Relaxed structures: Fm-3m ScSe(100) on R-3c ZnCO3(10-14)

7 cells of ScSe(100) on 3 of ZnCO3(10-14), with [01-3] along [3-2-1-1]; the film is strained by +1.7% and −3.9% in the plane and +0.5% along its normal. The learned potential PET-MAD placed the film on the substrate, for up to three pairs of terminations. DFT then relaxed up to 6 Å on each side of the interface, with the rest of the substrate held and the rest of the film rigid, and the same atoms of each slab alone.

The strained slab of Fm-3m ScSe(100) alone (35 Sc and 35 Se atoms), relaxed in r2SCAN+rVV10:
70
Lattice="4.6472 7.2952 0 -9.2945 7.2952 0 0 0 25.6" pbc="T T F"
Se -1.407 3.167 7.045
Se 1.913 5.251 7.045
Se -3.399 6.293 7.045
Se -8.71 7.336 7.045
Se -0.079 8.378 7.045
Se -5.39 9.42 7.045
Se -2.071 11.504 7.045
Sc 1.249 2.646 7.556
Sc -4.063 3.688 7.556
Sc -0.743 5.772 7.556
Sc -6.054 6.815 7.556
Sc 2.576 7.857 7.556
Sc -2.735 8.899 7.556
Sc -4.726 12.025 7.556
Sc -1.405 3.167 9.828
Sc 1.914 5.252 9.828
Sc -3.397 6.294 9.828
Sc -8.708 7.336 9.828
Sc -0.077 8.378 9.828
Sc -5.388 9.42 9.828
Sc -2.069 11.504 9.828
Se 1.251 2.647 10.151
Se -4.061 3.688 10.151
Se -0.741 5.773 10.151
Se -6.052 6.815 10.151
Se 2.578 7.857 10.151
Se -2.733 8.899 10.151
Se -4.725 12.026 10.151
Sc 1.252 2.65 12.809
Se -1.404 3.171 12.809
Sc -4.059 3.692 12.809
Se 1.916 5.255 12.809
Sc -0.74 5.776 12.809
Se -3.395 6.297 12.809
Sc -6.051 6.818 12.809
Se -8.707 7.339 12.809
Sc 2.58 7.861 12.809
Se -0.076 8.382 12.809
Sc -2.732 8.903 12.809
Se -5.387 9.424 12.809
Se -2.068 11.508 12.809
Sc -4.723 12.029 12.809
Se 1.248 2.641 15.462
Se -4.063 3.683 15.462
Se -0.744 5.768 15.462
Se -6.055 6.81 15.462
Se 2.576 7.852 15.462
Se -2.735 8.894 15.462
Se -4.727 12.021 15.462
Sc -1.405 3.162 15.62
Sc 1.914 5.246 15.62
Sc -3.397 6.288 15.62
Sc -8.708 7.331 15.62
Sc -0.078 8.373 15.62
Sc -5.389 9.415 15.62
Sc -2.069 11.499 15.62
Sc 1.251 2.647 18.035
Sc -4.06 3.689 18.035
Sc -0.741 5.773 18.035
Sc -6.052 6.815 18.035
Sc 2.579 7.857 18.035
Sc -2.732 8.899 18.035
Sc -4.724 12.026 18.035
Se -1.406 3.166 18.415
Se 1.913 5.25 18.415
Se -3.398 6.293 18.415
Se -8.709 7.335 18.415
Se -0.078 8.377 18.415
Se -5.389 9.419 18.415
Se -2.07 11.504 18.415
